Relaxed surfaces of Hf3CuBe2Ge3 (P-62m)

Miller indices refer to the conventional cell with roughly a = 6.7 Å, c = 3.6 Å. A slab's termination, or an adsorbate's site, needn't be the most stable one. Unless it was free, the lattice is the bulk crystal's, which may come from another functional.

A (11-21) slab (10 Be, 5 Cu, 15 Ge and 15 Hf atoms), relaxed in r2SCAN with the first 9 atoms held:
45
Lattice="7.5375 0 0 -1.1508 7.4491 0 0 0 25.6039" pbc="T T F"
Cu 0.873 1.018 12.385
Be 5.514 3.501 12.385
Be 2.618 5.984 12.385
Hf 3.71 1.345 12.777
Hf 0.763 3.872 12.777
Hf 5.404 6.303 12.821
Ge 6.432 1.713 13.219
Ge 3.607 4.207 13.159
Ge 0.711 6.618 13.219
Be 6.798 2.044 7.548
Be 0.982 7.03 7.548
Ge 0.015 0.018 7.825
Cu 4.158 4.85 7.835
Hf 1.871 2.182 8.074
Ge 4.729 2.593 8.096
Hf 6.766 4.575 8.079
Ge 1.841 5.069 8.096
Hf 3.488 7.385 8.079
Cu 5.521 6.439 9.781
Be 3.824 1.568 9.971
Be 0.966 4.019 9.971
Hf 6.578 1.864 10.321
Hf 0.838 6.785 10.321
Hf 3.675 4.286 10.393
Ge 1.87 2.181 10.744
Ge 6.528 4.617 10.797
Ge 3.567 7.156 10.797
Be 5.503 0.552 14.806
Cu 2.593 3.025 14.809
Be -0.295 5.523 14.806
Hf 5.429 3.353 15.237
Hf 2.484 5.877 15.237
Hf 0.742 0.865 15.28
Ge 5.324 6.21 15.611
Ge 3.599 1.185 15.688
Ge 0.621 3.738 15.688
Be 2.621 0.123 17.349
Be -0.279 2.609 17.349
Cu 4.394 5.125 17.417
Hf 5.549 0.559 17.513
Hf -0.295 5.569 17.513
Hf 2.592 3.023 17.574
Ge 0.705 0.823 18.194
Ge 5.321 3.178 18.211
Ge 2.329 5.744 18.211

A (10-10) slab (6 Be, 3 Cu, 9 Ge and 9 Hf atoms), relaxed in r2SCAN with the first 9 atoms held:
27
Lattice="3.627 0 0 0 6.6075 0 0 0 30.2593" pbc="T T F"
Be 1.813 3.304 13.222
Hf 0 1.121 13.256
Ge 1.813 5.479 13.27
Be 1.813 0 15.13
Ge 1.813 2.175 15.082
Hf 0 4.425 15.096
Hf 0 1.062 17.037
Cu 1.813 3.304 17.037
Ge 1.813 5.561 17.037
Ge 1.813 2.245 7.379
Be 1.813 6.549 7.429
Hf 0 4.293 7.71
Hf 0 1.158 9.281
Be 1.813 3.279 9.393
Ge 1.813 5.482 9.361
Cu 1.813 0.002 11.31
Ge 1.813 2.252 11.303
Hf 0 4.362 11.32
Ge 1.813 2.166 18.988
Hf 0 4.425 18.982
Be 1.813 6.606 18.956
Be 1.813 3.271 20.837
Ge 1.813 5.492 20.821
Hf 0 1.165 20.89
Hf 0 4.274 22.5
Ge 1.813 2.287 22.868
Cu 1.813 6.54 22.907

A (30-32) slab (16 Be, 8 Cu, 24 Ge and 24 Hf atoms), relaxed in r2SCAN:
72
Lattice="6.6075 0 0 0 15.7915 0 0 0 24.2651" pbc="T T F"
Ge 1.127 0.251 7.33
Ge 1.029 5.495 7.359
Ge 1.082 10.69 7.419
Be 3.297 0.319 7.646
Hf 2.24 2.67 7.729
Cu 3.333 5.711 7.724
Be 3.275 10.844 7.678
Hf 2.058 8.049 7.75
Hf 2.159 13.194 7.782
Ge 4.466 9.188 8.457
Ge 4.495 3.92 8.641
Ge 4.357 14.466 8.652
Be 0.091 4.063 8.767
Be 0.015 9.337 8.849
Cu 0.034 14.615 8.796
Hf 5.475 1.349 8.859
Hf 5.482 11.847 8.92
Hf 5.644 6.584 8.957
Ge 1.133 2.69 10.133
Hf 2.254 0.024 10.18
Be 3.335 2.73 10.186
Hf 2.182 5.275 10.196
Ge 1.049 7.94 10.239
Cu 3.34 8.079 10.226
Hf 2.142 10.59 10.184
Ge 1.087 13.161 10.241
Be 3.292 13.24 10.219
Hf 5.517 3.976 11.353
Hf 5.541 9.199 11.435
Ge 4.401 11.81 11.443
Hf 5.45 14.428 11.422
Ge 4.336 1.262 11.457
Cu 6.597 1.28 11.466
Be 0.009 6.524 11.516
Ge 4.426 6.516 11.491
Be 6.58 11.78 11.489
Be 3.313 5.12 12.749
Hf 2.238 2.446 12.83
Ge 1.122 5.129 12.774
Ge 1.032 10.382 12.808
Cu 3.294 10.364 12.799
Hf 2.147 13.008 12.843
Ge 1.098 15.626 12.822
Be 3.277 15.656 12.776
Hf 2.213 7.669 12.912
Cu 0.037 3.565 14.039
Ge 4.353 3.705 14.026
Be 6.596 14.196 14.046
Ge 4.391 14.275 14.024
Hf 5.446 1.055 14.081
Hf 5.485 6.37 14.069
Be 0.031 8.915 14.079
Ge 4.437 8.955 14.133
Hf 5.558 11.62 14.085
Hf 2.341 5.06 15.308
Hf 2.178 15.589 15.346
Be 3.319 2.307 15.416
Hf 2.171 10.295 15.406
Be 3.395 7.581 15.498
Cu 3.337 12.821 15.47
Ge 1.191 7.725 15.624
Ge 1.053 12.97 15.614
Ge 1.162 2.457 15.808
Hf 5.362 3.595 16.515
Cu 0.029 5.934 16.541
Hf 5.544 8.975 16.536
Hf 5.463 14.242 16.483
Be 6.579 0.801 16.587
Be 6.601 11.326 16.619
Ge 4.386 0.954 16.846
Ge 4.333 6.149 16.906
Ge 4.431 11.393 16.935

A (21-31) slab (12 Be, 6 Cu, 18 Ge and 18 Hf atoms), relaxed in r2SCAN with the first 20 atoms held:
54
Lattice="7.5375 0 0 0.5944 9.7941 0 0 0 26.0996" pbc="T T F"
Cu 2.618 3.871 11.215
Ge 5.352 7.152 11.169
Hf 5.456 4.285 11.514
Be 5.514 1.466 11.834
Ge 0.639 4.752 11.85
Hf 0.763 1.884 12.177
Ge 3.607 2.288 12.484
Be 1.467 8.856 12.454
Hf 4.253 9.313 12.741
Ge 7.098 9.733 13.027
Cu 4.363 6.451 13.073
Hf 7.201 6.866 13.371
Be 7.259 4.046 13.692
Ge 2.385 7.332 13.707
Hf 2.508 4.464 14.035
Be 2.618 1.642 14.311
Ge 5.352 4.868 14.342
Hf 5.404 2.099 14.599
Ge 0.711 2.519 14.884
Cu 6.108 9.031 14.93
Cu 7.617 9.277 7.802
Ge 5.255 9.377 8.037
Hf 2.722 8.747 8.073
Be 2.692 6.196 8.194
Ge 0.632 6.887 8.523
Hf 5.305 6.554 8.595
Be 5.65 3.892 8.817
Cu 0.929 1.249 9.006
Ge 3.526 4.378 9.047
Hf 0.702 4.124 9.195
Hf 3.669 1.616 9.741
Ge 6.453 2.127 9.887
Be 4.415 8.721 10.032
Hf 7.148 9.063 10.347
Be 7.284 6.303 10.539
Ge 2.423 9.542 10.637
Hf 2.488 6.743 10.887
Hf 1.43 9.422 15.273
Be 1.466 6.591 15.519
Ge 3.552 0.158 15.576
Hf 4.157 7.129 15.841
Hf 7.258 4.665 16.312
Ge 7.081 7.414 16.282
Be 4.494 4.432 16.416
Cu 7.285 1.886 16.871
Hf 2.631 2.345 16.9
Ge 2.388 5.083 16.91
Be 3.313 9.326 17.507
Ge 5.238 2.694 17.558
Hf 6.136 9.688 17.583
Be 5.744 6.286 17.786
Hf 1.634 7.455 18.026
Ge 0.765 0.307 18.196
Ge 4.329 7.75 18.655
